Relaxed structures: I4/mcm BaTe2(100) on P63/mmc MoTe2(0001)

2 cells of BaTe2(100) on 12 of MoTe2(0001), with [010] along [11-20]; the film is strained by +3.0% and −1.6% in the plane and +0.2% along its normal. The learned potential PET-MAD placed the film on the substrate, for up to three pairs of terminations. DFT then relaxed up to 6 Å on each side of the interface, with the rest of the substrate held and the rest of the film rigid, and the same atoms of each slab alone.

The strained slab of I4/mcm BaTe2(100) alone (28 Ba and 56 Te atoms), relaxed in r2SCAN+rVV10:
84
Lattice="-7.0916 0 0 0 -18.4246 0 0 0 38.4" pbc="T T F"
Te -0.834 -14.678 7.346
Te -5.692 -10.076 7.334
Te -0.834 -5.466 7.346
Te -5.692 -0.864 7.334
Ba -3.257 -16.99 8.493
Ba -3.265 -12.38 8.497
Ba -3.257 -7.777 8.493
Ba -3.265 -3.167 8.497
Te -0.621 -10.077 9.248
Te -0.621 -0.865 9.248
Te -5.896 -14.689 9.251
Te -5.896 -5.476 9.251
Te -2.307 -14.686 10.969
Te -4.221 -10.074 10.974
Te -2.307 -5.473 10.969
Te -4.221 -0.862 10.974
Ba -6.81 -16.988 11.964
Ba -6.81 -12.387 11.958
Ba -6.81 -7.775 11.964
Ba -6.81 -3.175 11.958
Te -4.219 -14.681 12.99
Te -2.297 -10.087 12.984
Te -4.219 -5.469 12.99
Te -2.297 -0.874 12.984
Te -0.684 -14.682 14.59
Te -5.846 -10.084 14.581
Te -0.684 -5.47 14.59
Te -5.846 -0.872 14.581
Ba -3.261 -16.993 15.589
Ba -3.264 -12.381 15.595
Ba -3.261 -7.781 15.589
Ba -3.264 -3.169 15.595
Te -5.843 -14.693 16.594
Te -0.673 -10.075 16.6
Te -5.843 -5.48 16.594
Te -0.673 -0.863 16.6
Te -2.3 -14.691 18.191
Te -4.23 -10.076 18.2
Te -2.3 -5.478 18.191
Te -4.23 -0.863 18.2
Ba -6.81 -16.987 19.206
Ba -6.806 -12.387 19.199
Ba -6.81 -7.775 19.206
Ba -6.806 -3.175 19.199
Te -4.219 -14.681 20.211
Te -2.297 -10.087 20.204
Te -4.219 -5.469 20.211
Te -2.297 -0.874 20.204
Te -0.684 -14.682 21.811
Te -5.846 -10.084 21.802
Te -0.684 -5.47 21.811
Te -5.846 -0.872 21.802
Ba -3.261 -16.993 22.809
Ba -3.264 -12.381 22.816
Ba -3.261 -7.781 22.809
Ba -3.264 -3.169 22.816
Te -5.843 -14.693 23.815
Te -0.673 -10.075 23.821
Te -5.843 -5.48 23.815
Te -0.673 -0.863 23.821
Te -2.3 -14.691 25.412
Te -4.23 -10.076 25.421
Te -2.3 -5.478 25.412
Te -4.23 -0.863 25.421
Ba -6.809 -16.988 26.446
Ba -6.809 -12.388 26.44
Ba -6.809 -7.775 26.446
Ba -6.809 -3.175 26.44
Te -4.212 -14.68 27.431
Te -2.303 -10.079 27.425
Te -4.212 -5.468 27.431
Te -2.303 -0.867 27.425
Te -0.625 -14.683 29.156
Te -5.903 -10.082 29.153
Te -0.625 -5.471 29.156
Te -5.903 -0.87 29.153
Ba -3.262 -16.991 29.903
Ba -3.254 -12.379 29.907
Ba -3.262 -7.778 29.903
Ba -3.254 -3.166 29.907
Te -5.684 -14.682 31.059
Te -0.83 -10.071 31.066
Te -5.684 -5.47 31.059
Te -0.83 -0.859 31.066
